Relaxed point defects in Si3O6S (P21)

Each is one defect in a periodic cell, named by the atoms that it adds and removes. Nearby atoms may have rearranged, and its site needn't be the most stable one. Unless it was free, the lattice is the bulk crystal's, which may come from another functional.

One Si vacancy (O48S8Si23, charge -1, atomic moments summing to 0.6 μB), loosely relaxed in r2SCAN:
79
Lattice="0 10.0973 0 -2.385 0 10.8094 11.2301 0 0.1292" pbc="T T T"
S 0.872 8.316 0.049
Si 4.683 1.063 0.135
O 5.229 9.648 0.239
S -0.165 6.714 1.023
O 3.74 6.406 1.18
O 7.483 8.776 1.331
O 7.415 3.744 1.365
O 3.826 1.452 1.48
S 10.795 0.997 1.696
S 2.194 1.189 1.784
O 2.391 9.952 2.555
Si 3.277 6.221 2.711
O 2.537 4.799 2.892
Si 7.367 9.132 2.915
O 2.121 2.194 2.957
Si 7.374 3.898 2.978
O 6.658 0.456 3.066
O 2.26 7.413 3.1
O 7.013 5.454 3.266
O 6.283 2.945 3.649
O 8.863 3.632 3.553
O 6.47 7.993 3.64
O 8.847 9.058 3.566
Si 1.804 3.632 3.703
O 0.214 3.854 3.689
O 4.528 6.246 3.718
Si 1.82 8.849 3.664
O 0.23 8.96 3.746
Si 6.083 6.499 4.063
Si 5.929 1.419 4.221
O 4.461 1.158 4.608
Si 10.056 3.598 4.617
Si 10.029 8.77 4.602
O 9.976 7.243 5.133
O 2.466 9.104 5.096
O -1.083 2.171 5.227
O 2.329 3.516 5.21
O 7.002 1.236 5.486
O 6.273 6.305 5.646
O 9.872 4.724 5.762
O 9.933 9.733 5.895
Si -1.278 1.109 6.428
Si 9.843 6.217 6.371
Si 2.689 3.918 6.727
Si 2.796 9.126 6.666
O 4.329 8.743 6.944
O 4.267 3.815 7.001
O 2.232 5.45 6.975
Si 7.064 1.093 7.073
Si 6.87 6.181 7.131
O 8.452 6.477 7.136
O 2.468 0.453 7.342
O -0.199 6.397 7.314
O -0.047 1.218 7.449
O 8.627 1.362 7.44
O 1.853 8.02 7.396
O 6.671 9.722 7.627
O 6.638 4.685 7.679
O 1.896 2.97 7.769
Si 1.339 6.542 7.77
O 6.124 2.133 7.875
Si 1.415 1.45 8.045
Si 5.498 3.597 8.02
O 6.109 7.217 8.099
Si 5.501 8.711 8.054
O 1.467 6.312 9.363
O 5.034 3.815 9.549
O 4.914 9.066 9.516
O 1.359 1.186 9.637
S 8.816 4.122 9.859
S -0.782 3.99 10.694
S 7.555 5.718 10.682
Si 2.315 6.128 10.723
O 3.563 7.155 10.733
O 3.536 2.077 10.816
O 2.894 4.625 10.833
S 8.658 10.061 10.811
Si 4.129 3.576 10.858
Si 4.123 8.669 10.865

One S vacancy (O48S7Si24, charge +2), loosely relaxed in r2SCAN:
79
Lattice="0 10.0973 0 -2.385 0 10.8094 11.2301 0 0.1292" pbc="T T T"
Si 4.678 1.12 0.057
Si 6.499 3.633 0.095
Si 6.48 8.689 0.094
O 5.256 4.66 0.22
S 1.076 7.497 0.179
O 5.238 9.715 0.213
S 0.594 1.336 0.75
S -0.002 5.907 1.15
O 3.786 1.5 1.347
O 3.705 6.502 1.306
O 7.437 3.697 1.411
O 7.454 8.8 1.38
Si 3.287 1.202 2.85
Si 3.287 6.236 2.848
O 2.7 4.739 2.939
O 2.686 9.802 2.89
Si 7.441 4.086 2.978
Si 7.44 9.162 2.956
O 6.841 0.556 3.127
O 6.878 5.592 3.124
O 2.057 2.22 3.159
O 2.094 7.271 3.203
O 8.964 4.032 3.514
O 8.955 9.115 3.505
O 0.29 4.064 3.726
O 0.286 9.088 3.68
O 6.507 3.074 3.825
Si 1.862 3.687 3.823
O 6.512 8.125 3.772
Si 1.862 8.754 3.804
O 4.464 1.408 3.924
O 4.501 6.443 3.875
Si 6.061 1.555 4.128
Si 6.091 6.606 4.104
Si 10.109 3.835 4.627
Si 10.114 8.879 4.595
O 10.071 2.339 5.229
O 10.043 7.382 5.198
O 2.368 3.671 5.342
O 2.351 8.818 5.327
O 6.41 1.173 5.649
O 6.44 6.266 5.632
O -1.229 9.902 5.71
O 9.958 4.866 5.858
Si -1.297 1.295 6.321
Si -1.313 6.368 6.32
Si 2.748 9.133 6.849
Si 2.738 4.052 6.859
O 4.347 8.974 7.021
O 4.327 3.89 7.074
O 2.328 0.545 7.228
Si 6.941 1.177 7.158
O 8.524 1.498 7.221
O 2.306 5.578 7.16
Si 6.945 6.23 7.152
O 8.522 6.599 7.244
O -0.147 1.491 7.431
O -0.138 6.59 7.402
O 6.721 4.762 7.775
O 1.981 8.105 7.833
O 6.731 9.808 7.83
O 1.935 3.069 7.861
Si 1.357 1.569 8.008
Si 1.373 6.615 7.969
O 6.149 2.237 8.074
Si 5.533 3.729 8.134
O 6.127 7.286 8.058
Si 5.509 8.771 8.115
O 1.335 6.239 9.547
O 1.292 1.214 9.59
O 5.035 4.014 9.639
O 4.989 9.048 9.612
S 8.524 8.432 10.061
S 8.393 0.358 10.255
S -1.302 3.02 10.502
O 3.53 2.14 10.711
O 3.509 7.192 10.768
S 8.336 4.388 10.914
Si 2.284 6.15 10.861

One S vacancy (O48S7Si24, charge +1, atomic moments summing to 0.6 μB), loosely relaxed in r2SCAN:
79
Lattice="0 10.0973 0 -2.385 0 10.8094 11.2301 0 0.1292" pbc="T T T"
Si 4.691 1.103 0.063
Si 6.515 3.615 0.083
Si 4.69 6.134 0.066
Si 6.501 8.672 0.083
O 5.277 4.642 0.228
S 0.962 7.593 0.232
O 5.258 9.697 0.205
S 0.355 1.51 0.9
S -0.182 6.043 0.988
O 3.763 6.492 1.338
O 3.83 1.482 1.368
O 7.46 3.676 1.393
O 7.471 8.796 1.372
Si 3.306 1.184 2.859
Si 3.302 6.223 2.859
Si 7.458 9.153 2.947
O 2.721 9.781 2.919
Si 7.459 4.078 2.955
O 2.723 4.726 2.96
O 6.863 0.549 3.115
O 6.887 5.584 3.088
O 2.103 2.206 3.207
O 2.121 7.255 3.237
O 8.967 4.025 3.52
O 8.963 9.102 3.517
O 0.302 4.035 3.733
O 0.297 9.077 3.688
O 6.511 3.072 3.794
Si 1.873 3.677 3.832
O 6.522 8.113 3.751
Si 1.872 8.741 3.81
O 4.491 1.382 3.935
O 4.519 6.424 3.894
Si 6.084 1.549 4.119
Si 6.11 6.591 4.085
Si 10.122 3.82 4.622
Si 10.129 8.87 4.603
O 10.06 2.328 5.232
O 10.056 7.376 5.212
O 2.329 8.812 5.347
O 2.352 3.677 5.362
O 6.459 1.189 5.634
O 6.491 6.242 5.601
O -1.251 4.855 5.724
O -1.216 9.896 5.715
Si -1.291 1.288 6.331
Si -1.298 6.351 6.327
Si 2.742 4.054 6.87
Si 2.74 9.127 6.862
O 4.336 8.947 7.018
O 4.332 3.878 7.057
Si 6.963 6.206 7.135
O 2.343 0.546 7.238
Si 6.96 1.158 7.157
O 8.537 1.485 7.237
O 2.329 5.584 7.175
O 8.534 6.575 7.239
O -0.12 1.497 7.414
O -0.12 6.565 7.405
O 6.724 4.731 7.733
O 6.718 9.778 7.768
O 1.951 3.07 7.883
O 1.972 8.107 7.855
Si 1.368 1.569 8.021
Si 1.382 6.608 7.991
O 6.109 7.251 8.016
O 6.138 2.21 8.057
Si 5.539 3.706 8.116
Si 5.518 8.745 8.095
O 1.315 1.199 9.594
O 5.028 4.001 9.614
O 1.368 6.22 9.559
O 5.001 9.024 9.594
S 8.595 8.679 9.969
S -1.442 3.094 10.5
S 8.349 4.569 10.542
S 7.94 0.404 10.693
O 3.55 2.119 10.707
O 3.538 7.172 10.772

One interstitial Si atom (O48S8Si25, charge +4), loosely relaxed in r2SCAN:
81
Lattice="0 10.0973 0 -2.385 0 10.8094 11.2301 0 0.1292" pbc="T T T"
Si 4.725 6.024 0.089
S 0.849 8.063 0.134
Si 6.531 8.534 0.104
O 5.338 4.551 0.241
Si 9.175 8.881 0.227
S 0.966 2.991 0.284
S 9.663 5.339 0.276
S -0.27 1.749 1.232
O 3.94 1.302 1.308
O 3.811 6.457 1.328
O 7.777 8.83 1.301
O 7.512 3.497 1.372
S 10.441 7.499 1.399
Si 3.372 1.109 2.809
Si 3.305 6.188 2.846
Si 7.506 3.975 2.926
O 2.725 4.696 2.921
O 6.854 5.458 2.943
O 2.776 9.717 2.918
O 6.938 0.475 3.068
O 2.184 2.162 3.089
Si 7.598 9.128 3.063
O 2.114 7.231 3.189
O 9.016 4.043 3.471
O 6.622 7.975 3.522
O 9.111 9.064 3.55
O 0.322 3.889 3.645
O 6.633 2.972 3.841
Si 1.908 3.603 3.777
O 4.561 1.329 3.875
O 4.54 6.411 3.868
Si 2.002 8.69 3.885
O 0.43 9.101 3.925
Si 6.137 6.474 3.971
Si 6.135 1.471 4.107
Si 10.158 3.767 4.583
Si -0.999 8.856 4.624
O 10 2.276 5.189
O -1.117 7.35 5.162
O 2.356 3.601 5.315
O 2.661 8.675 5.36
O 6.621 6.182 5.467
O 6.494 0.979 5.598
O -1.155 4.803 5.688
O 9.932 9.884 5.946
Si -1.329 1.318 6.351
Si -1.248 6.264 6.354
Si 2.715 4.023 6.818
Si 2.714 9.105 6.904
O 4.307 3.89 7.044
Si 7.013 6.079 7.014
O 2.205 0.517 7.078
Si 6.955 1.141 7.122
O 2.296 5.558 7.104
O 8.558 6.459 7.244
O 8.498 1.546 7.267
O -0.186 1.569 7.446
O -0.154 6.468 7.515
O 4.252 9.053 7.484
O 6.736 4.633 7.655
O 1.891 8.08 7.829
O 6.794 9.754 7.844
O 1.956 3.045 7.863
O 6.129 7.162 7.86
Si 1.337 1.56 7.959
O 6.038 2.128 7.992
Si 1.384 6.551 7.981
Si 5.512 3.657 8.065
Si 5.653 8.652 8.055
O 1.363 1.089 9.516
O 5.124 3.971 9.613
O 1.482 6.19 9.558
S 8.649 8.907 9.568
O 5.531 8.688 9.856
S 8.682 4.509 10.101
S 7.607 0.811 10.609
O 3.618 2.047 10.588
Si 2.364 1.057 10.766
O 3.082 9.66 10.83
Si 4.186 3.529 10.86
O 3.666 7.046 10.87

One interstitial O atom (O49S8Si24, charge +1, atomic moments summing to 0.6 μB), loosely relaxed in r2SCAN:
81
Lattice="0 10.0973 0 -2.385 0 10.8094 11.2301 0 0.1292" pbc="T T T"
Si 6.597 3.591 0.112
Si 6.559 8.68 0.083
O 5.372 4.64 0.203
O 5.311 9.691 0.249
S 10.537 9.946 0.545
S 0.404 2.829 0.919
O 3.769 1.473 1.274
S -0.265 6.016 1.347
O 3.851 6.49 1.283
O 7.543 3.711 1.418
O 7.51 8.727 1.392
S 10.247 1.632 1.824
Si 3.32 1.213 2.796
Si 3.366 6.235 2.8
O 2.789 4.735 2.893
O 2.776 9.802 2.931
Si 7.559 4.102 2.982
Si 7.509 9.135 2.953
O 6.914 0.535 3.066
O 6.935 5.586 3.122
O 2.157 7.262 3.105
O 2.124 2.225 3.202
O 9.087 4.12 3.516
O 9.022 9.112 3.514
O 0.358 9.051 3.695
O 4.56 1.478 3.794
O 6.679 3.053 3.835
Si 1.975 3.704 3.83
O 6.6 8.111 3.811
Si 1.933 8.721 3.769
O 0.422 4.147 3.864
O 4.559 6.461 3.859
Si 6.142 1.547 4.065
Si 6.146 6.593 4.109
Si 10.188 8.883 4.604
Si 10.206 3.884 4.66
O -1.077 2.37 5.073
O 10.094 7.397 5.235
O 2.575 3.69 5.313
O 2.429 8.68 5.297
O 6.425 1.114 5.578
O 6.478 6.206 5.629
O -1.142 9.933 5.694
O -1.253 4.882 5.777
Si -1.247 1.329 6.292
Si -1.288 6.388 6.359
Si 2.815 4.083 6.842
Si 2.763 9.113 6.805
O 4.351 9.006 7.05
O 2.271 0.531 7.057
Si 6.971 1.145 7.086
O 8.536 1.538 7.099
O 4.397 4.011 7.12
O 2.297 5.59 7.095
Si 6.974 6.232 7.155
O 8.537 6.629 7.25
O -0.127 1.564 7.428
O -0.126 6.58 7.458
O 6.765 9.781 7.731
O 2.024 3.055 7.804
O 6.813 4.758 7.815
O 1.992 8.114 7.821
Si 1.403 1.567 7.946
O 6.149 2.217 7.961
Si 1.407 6.619 7.96
O 6.097 7.266 8.022
Si 5.609 3.717 8.134
Si 5.555 8.784 8.105
O 1.458 1.157 9.501
O 1.451 6.194 9.52
O 5.054 9.077 9.607
S -2.129 0.462 9.699
O 5.142 3.939 9.656
S 8.625 3.344 10.037
O -1.072 7.814 10.339
S 7.982 5.534 10.415
S -1.227 6.416 10.626
O 3.616 7.175 10.707
Si 2.343 1.087 10.85
O 3.597 2.11 10.778
Si 2.402 6.127 10.831

Si in place of one O atom (O47S8Si25, charge -2), loosely relaxed in r2SCAN:
80
Lattice="0 10.0973 0 -2.385 0 10.8094 11.2301 0 0.1292" pbc="T T T"
S 10.102 0.646 0.137
Si 6.485 3.48 0.08
S 1.167 3.111 0.241
O 5.304 4.589 0.168
O 5.169 9.568 0.219
S 1.127 8.183 0.252
O 7.57 8.638 0.985
O 3.601 1.289 1.286
S 0.065 1.545 1.284
S 0.014 6.607 1.254
O 7.397 3.504 1.414
O 3.874 6.449 1.375
Si 7.494 8.887 2.595
O 6.562 0.109 2.703
Si 3.313 1.209 2.872
Si 3.353 6.279 2.89
Si 7.474 3.709 3.02
O 2.764 4.791 3.052
O 2.174 7.321 3.224
O 6.861 7.536 3.236
O 2.774 9.838 3.24
O 2.152 2.268 3.257
O 8.964 9.103 3.264
O 8.999 4.087 3.43
O 6.51 4.955 3.368
O 0.247 9.06 3.549
O 4.628 1.583 3.697
O 7.05 2.405 3.845
O 0.328 4.069 3.786
Si 1.898 3.725 3.884
O 4.54 6.539 3.947
Si 1.79 8.745 3.882
Si 6.15 1.026 4.037
Si 6.145 6.364 4.069
Si 10.048 8.942 4.456
Si 10.099 3.887 4.59
O 9.992 7.484 5.166
O 9.964 2.445 5.272
O 2.354 3.721 5.425
O 1.935 8.668 5.479
O -1.158 10.024 5.524
O 6.543 6.282 5.615
Si 6.678 9.767 5.732
O 9.911 4.974 5.76
Si -1.247 1.33 6.316
Si -1.347 6.451 6.273
Si 2.786 4.083 6.928
O 4.17 8.565 6.853
Si 2.651 8.978 6.902
O 4.382 4.028 7.067
O 2.473 0.461 7.236
O 0.094 1.53 7.191
Si 6.946 6.414 7.18
O 8.542 6.658 7.248
O 2.272 5.573 7.27
O -0.15 6.563 7.343
Si 7.171 1.059 7.372
O 8.782 1.492 7.502
O 6.376 2.445 7.749
Si 5.544 9.032 7.789
O 2.126 3 7.932
O 6.649 5 7.907
Si 1.488 1.507 7.968
O 6.188 7.521 8.019
O 1.825 8.105 8.007
Si 5.618 3.784 8.096
Si 1.284 6.589 8.059
O 6.725 10.081 8.546
O 4.584 9.144 9.208
O 1.305 1.089 9.516
O 5.037 3.77 9.613
O 1.225 6.109 9.606
S 8.841 4.075 9.913
S 8.767 9.121 9.942
O 3.486 7.106 10.555
Si 4.06 8.635 10.607
O 3.41 2.028 10.771
Si 2.291 6.072 10.835
Si 2.201 0.959 10.861
S 7.722 5.626 10.91

Si in place of one O atom (O47S8Si25, charge +1, atomic moments summing to 0.6 μB), loosely relaxed in r2SCAN:
80
Lattice="0 10.0973 0 -2.385 0 10.8094 11.2301 0 0.1292" pbc="T T T"
Si 6.476 3.598 0.145
S 2.004 4.141 0.163
O 5.349 4.74 0.26
S 0.981 7.845 0.301
O 3.34 1.378 0.924
S -0.192 6.25 1.161
S -0.017 1.233 1.3
O 3.727 6.496 1.285
O 7.28 8.932 1.371
O 7.405 3.588 1.464
Si 3.258 1.127 2.584
Si 3.423 6.182 2.841
O 2.744 9.721 2.786
Si 7.545 9.155 2.945
Si 7.577 3.984 3.022
O 2.857 4.68 3.008
O 2.151 2.188 3.081
O 7.234 5.551 3.24
O 7.117 0.573 3.29
O 4.641 1.371 3.355
O 2.301 7.205 3.372
O 9.092 8.994 3.369
O 9.086 3.684 3.512
O 4.752 6.322 3.716
O 0.375 8.924 3.684
Si 1.961 3.618 3.826
O 0.407 4.042 3.771
O 6.674 8.089 3.794
Si 1.962 8.722 3.789
O 6.542 3.091 3.894
Si 6.094 1.55 4.056
Si 6.291 6.552 4.1
Si -0.993 3.703 4.513
Si 10.178 8.772 4.543
O -0.824 2.273 5.245
O 10.013 7.303 5.191
O 2.446 3.465 5.349
O 2.434 9.03 5.29
O 6.122 1.194 5.628
O -1.169 9.821 5.64
O 6.439 6.243 5.664
O 9.902 4.784 5.791
Si -1.342 6.268 6.296
Si -1.225 1.169 6.352
Si 2.687 3.9 6.878
Si 2.769 9.099 6.852
O 8.485 1.444 6.97
O 4.348 8.861 7.028
Si 6.9 1.118 7.053
O 2.268 5.444 7.088
O 4.257 3.722 7.178
Si 6.934 6.171 7.19
O 8.515 6.483 7.246
O 2.365 0.458 7.424
O -0.148 6.451 7.361
O -0.179 1.225 7.616
O 1.948 7.993 7.684
O 6.728 9.732 7.666
O 6.653 4.695 7.782
O 1.789 2.979 7.873
Si 1.363 6.51 7.902
O 6.197 2.159 8.062
O 6.12 7.224 8.099
Si 5.543 8.725 8.102
Si 1.341 1.447 8.201
Si 5.52 3.612 8.17
O 1.41 6.193 9.484
S -1.876 3.994 9.573
O 5.008 9.097 9.58
O 5.045 3.858 9.688
S 8.79 8.911 9.926
Si 2.103 1.138 10.516
S 7.758 5.278 10.673
O 3.486 7.271 10.717
S 7.639 0.31 10.846
Si -1.013 2.138 10.764
O 3.304 2.194 10.768
Si 2.301 6.187 10.83
Si 4.036 8.779 10.827
O 2.738 9.767 10.782

Si in place of one O atom (O47S8Si25, charge -1, atomic moments summing to 0.4 μB), loosely relaxed in r2SCAN:
80
Lattice="0 10.0973 0 -2.385 0 10.8094 11.2301 0 0.1292" pbc="T T T"
S 10.167 0.634 0.122
Si 4.706 0.925 0.077
Si 4.628 5.893 0.088
Si 6.393 8.462 0.121
S 1.163 3.163 0.167
S 1.077 8.075 0.191
O 5.802 6.972 0.3
O 5.195 9.519 0.408
O 7.691 8.642 1.071
S 0.125 1.601 1.233
S -0.119 6.601 1.18
O 3.794 1.461 1.289
O 3.588 6.004 1.311
O 7.449 3.507 1.379
O 6.812 0.337 2.615
Si 7.636 9.034 2.653
Si 3.41 1.159 2.826
Si 3.259 6.161 2.88
O 2.855 9.747 2.937
Si 7.493 3.845 2.965
O 2.094 7.256 3.106
O 2.223 2.167 3.243
O 6.606 5.176 3.162
O 6.877 7.762 3.308
O 9.111 9.208 3.301
O 2.746 4.737 3.402
O 9.005 4.142 3.485
O 4.539 6.652 3.727
Si 1.916 8.728 3.748
O 0.378 9.184 3.653
O 4.665 1.391 3.787
O 6.898 2.651 3.845
O 0.301 3.811 3.839
Si 6.134 6.5 3.948
Si 6.282 1.135 3.979
Si 1.877 3.536 4.005
Si 10.168 9.06 4.518
Si 10.079 3.899 4.668
O 10.078 7.607 5.213
O 2.348 8.655 5.296
O 9.733 2.568 5.499
O 6.429 6.317 5.519
O -1.099 0.048 5.589
O 2.257 3.345 5.556
O -1.121 5.094 5.616
Si 6.903 9.769 5.557
Si -1.292 6.545 6.285
Si -1.371 1.385 6.464
Si 2.723 9.089 6.79
O 4.321 9.132 6.948
Si 2.651 3.972 6.978
Si 6.924 6.413 7.05
O 2.155 0.468 7.089
O 4.237 4.136 7.14
O 1.996 5.438 7.096
O 8.509 6.66 7.126
Si 6.978 1.039 7.292
O -0.124 1.651 7.461
O 6.225 2.466 7.506
O -0.202 6.772 7.458
O 8.584 1.341 7.585
O 6.602 5.016 7.792
O 2.074 8.005 7.803
O 6.2 7.552 7.904
Si 5.558 3.813 8.019
Si 1.311 6.597 7.987
Si 1.357 1.487 8.051
O 2.081 2.942 8.09
Si 5.389 8.911 8.152
O 6.314 0.096 8.501
O 4.457 8.663 9.426
O 1.402 6.169 9.541
O 1.389 0.915 9.559
O 5.155 3.729 9.586
S 8.838 4.099 9.812
S 8.873 9.212 9.888
O 3.592 1.905 10.668
Si 4.186 3.401 10.833
S 7.654 5.605 10.786
O 2.93 4.431 10.856

O in place of one Si atom (O49S8Si23, charge -4), loosely relaxed in r2SCAN:
80
Lattice="0 10.0973 0 -2.385 0 10.8094 11.2301 0 0.1292" pbc="T T T"
S 1.176 2.98 0.117
Si 4.549 5.964 0.119
S 1.13 7.988 0.145
Si 6.51 8.448 0.135
O 5.196 4.493 0.164
O 5.361 9.567 0.184
O 5.791 7.019 0.265
S 0.016 1.468 1.128
O 7.421 3.605 1.116
S -0.019 6.474 1.131
O 3.9 1.313 1.322
O 7.522 8.641 1.406
O 3.635 6.075 1.474
Si 7.441 3.966 2.684
Si 3.342 1.103 2.815
O 6.812 5.454 2.865
O 2.834 9.663 2.919
Si 7.529 9.033 2.975
O 6.859 0.387 3.147
O 2.158 2.129 3.092
Si 3.278 5.994 3.059
O 8.913 3.986 3.325
O 0.185 3.826 3.394
O 2.2 7.167 3.36
O 6.54 2.927 3.542
O 2.684 4.587 3.49
O 0.372 8.987 3.549
O 9.026 9.089 3.578
O 6.671 7.933 3.785
Si 1.94 8.682 3.835
O 4.526 1.283 3.902
O 4.604 6.364 3.921
Si 6.201 6.395 4.028
Si 6.105 1.483 4.098
Si 1.669 3.401 4.051
Si 10.094 3.85 4.448
Si -0.951 8.976 4.476
O 9.728 2.539 5.324
O -1.03 7.617 5.307
O 6.794 5.936 5.439
O 2.267 8.895 5.379
O -0.864 0.086 5.517
O 1.437 3.06 5.531
O 10.032 5.089 5.476
O 6.538 1.169 5.605
Si -1.222 1.435 6.348
Si -1.14 6.364 6.337
O 4.841 3.705 6.441
O 2.513 5.967 6.88
Si 2.497 9.276 6.947
Si 7.065 6.123 7.03
O 2.182 0.726 7.163
Si 6.971 1.116 7.17
O 8.583 1.151 7.207
O 8.638 6.508 7.198
O 4.094 9.05 7.187
O 0.016 6.345 7.422
O -0.188 1.742 7.515
O 6.129 7.322 7.544
Si 5.539 3.684 7.81
O 6.499 9.805 7.806
O 6.795 4.807 7.884
O 1.57 8.336 7.871
Si 1.576 6.666 8.047
Si 5.386 8.648 8.038
Si 1.369 1.819 8.114
O 6.375 2.269 8.08
O 3.298 6.415 8.154
O 1.956 3.174 8.562
O 4.867 3.89 9.311
O 1.279 0.863 9.54
O 5.044 8.563 9.623
O 1.238 6.303 9.657
S 8.905 3.984 9.775
S 8.882 9.032 9.8
O 3.563 1.94 10.637
Si 4.022 3.493 10.595
S 7.737 0.469 10.766
Si 2.3 0.937 10.761
S 7.714 5.489 10.756

O in place of one Si atom (O49S8Si23, charge -1, atomic moments summing to 0.8 μB), loosely relaxed in r2SCAN:
80
Lattice="0 10.0973 0 -2.385 0 10.8094 11.2301 0 0.1292" pbc="T T T"
Si 4.864 0.976 0.123
Si 4.66 6.023 0.129
Si 6.634 8.491 0.161
O 5.246 4.519 0.251
O 5.479 9.599 0.343
S 0.234 1.673 0.865
S 0.173 6.68 0.853
O 7.587 3.763 1.274
O 3.911 1.345 1.372
O 3.728 6.326 1.41
O 7.608 8.526 1.446
Si 7.463 4.122 2.84
Si 3.359 1.135 2.87
O 6.674 5.532 2.922
Si 3.156 6.192 2.916
O 6.953 0.41 3.041
Si 7.533 8.988 2.997
O 2.698 9.781 3.023
O 2.429 4.774 3.117
O 2.214 2.212 3.201
O 2.053 7.313 3.227
O 8.93 4.295 3.489
O 6.6 2.979 3.595
O 8.98 8.88 3.648
O 6.441 8.036 3.748
O 4.597 1.319 3.889
O 0.15 3.628 3.943
Si 1.763 3.562 3.939
O 4.398 6.363 3.946
Si 1.834 8.755 3.921
O 0.275 9.131 3.944
Si 6.202 1.468 4.003
Si 6.004 6.507 4.024
Si 9.894 3.766 4.679
Si 10.106 8.683 4.826
O -0.974 7.045 4.94
O 9.116 2.323 4.98
O 2.294 3.553 5.449
O 2.462 8.688 5.407
O 6.55 1.131 5.528
O 6.526 6.026 5.459
O 9.898 4.687 5.994
O 9.442 1.617 6.224
O 9.775 9.307 6.227
Si -1.294 6.256 6.313
Si 2.78 3.994 6.912
O 4.393 4.124 6.904
Si 2.552 9.173 6.939
Si 6.937 6.268 6.998
O 1.801 0.485 7.093
Si 6.938 1.249 7.069
O 8.498 6.628 7.09
O 8.445 1.949 7.205
O 2.199 5.464 7.229
O 4.129 9.314 7.321
O -0.195 6.48 7.474
O 5.99 7.416 7.608
O 6.699 4.886 7.798
O 6.656 9.927 7.786
O 6.045 2.317 7.878
O 1.928 8.015 7.89
O -0.178 2.173 8.007
O 2.402 2.875 8
Si 5.513 3.823 8.026
Si 1.306 6.531 8.046
Si 1.301 1.646 8.145
Si 5.474 8.862 8.092
S -1.869 4.133 9.345
S -1.993 9.272 9.395
O 4.927 4.006 9.512
O 1.61 0.984 9.603
O 1.359 6.143 9.616
O 5.163 8.778 9.674
S 8.011 0.553 10.517
S 8.09 5.449 10.49
S -0.888 3.004 10.695
S -1.018 8.138 10.728
O 3.699 2.036 10.835
Si 4.162 3.577 10.856
O 3.526 7.048 10.852

O in place of one S atom (O49S7Si24, charge +1, atomic moments summing to 0.7 μB), loosely relaxed in r2SCAN:
80
Lattice="0 10.0973 0 -2.385 0 10.8094 11.2301 0 0.1292" pbc="T T T"
Si 4.71 6.108 0.053
Si 6.529 8.629 0.084
O 5.281 4.606 0.196
O 5.29 9.657 0.203
S 0.006 1.62 0.96
S 0.052 6.466 1.124
O 3.843 1.448 1.344
O 3.814 6.479 1.339
O 7.466 3.661 1.38
O 7.483 8.72 1.388
Si 3.319 1.172 2.838
Si 3.314 6.22 2.848
Si 7.459 4.065 2.945
O 2.724 9.775 2.911
O 2.73 4.727 2.951
Si 7.475 9.121 2.952
O 6.869 0.517 3.077
O 6.862 5.562 3.07
O 2.129 2.203 3.192
O 2.124 7.257 3.192
O 8.964 4.041 3.521
O 8.978 9.102 3.531
O 0.304 4.005 3.699
O 0.317 9.079 3.721
O 6.525 3.042 3.775
Si 1.881 3.668 3.813
O 6.549 8.09 3.781
Si 1.891 8.73 3.806
O 4.507 1.357 3.916
O 4.513 6.433 3.906
Si 6.101 1.517 4.091
Si 6.108 6.57 4.087
Si 10.131 3.81 4.607
Si 10.141 8.869 4.619
O 10.045 2.319 5.219
O 10.063 7.372 5.22
O 2.385 8.75 5.332
O 2.342 3.682 5.351
O 6.501 1.147 5.598
O 6.498 6.188 5.594
O -1.205 4.845 5.714
O -1.21 9.893 5.734
Si -1.289 1.293 6.334
Si -1.282 6.337 6.325
Si 2.743 4.049 6.858
Si 2.749 9.111 6.851
O 4.34 3.9 7.036
Si 6.968 1.138 7.133
Si 6.971 6.182 7.127
O 4.341 8.957 7.052
O 2.312 0.532 7.168
O 8.539 1.494 7.245
O 2.324 5.574 7.177
O 8.544 6.534 7.231
O -0.122 1.531 7.416
O -0.119 6.561 7.415
O 6.741 4.707 7.743
O 1.975 8.1 7.849
O 6.736 9.764 7.754
O 1.984 3.048 7.876
Si 1.378 1.554 8.002
O 6.11 2.186 8.002
Si 1.385 6.602 7.993
O 6.119 7.234 7.996
Si 5.538 3.686 8.094
Si 5.542 8.732 8.102
O 1.362 1.141 9.562
O 5.047 3.961 9.603
O 1.371 6.216 9.561
O 5.056 8.993 9.615
S 8.851 9.02 9.77
S 8.818 3.866 9.918
O 3.57 2.081 10.701
O 3.57 7.13 10.739
O -1.619 2.811 10.795
S -1.285 7.831 10.814
S 7.719 0.391 10.915
Si 2.326 1.06 10.857
Si 4.136 3.579 10.878
S 7.717 5.207 10.885
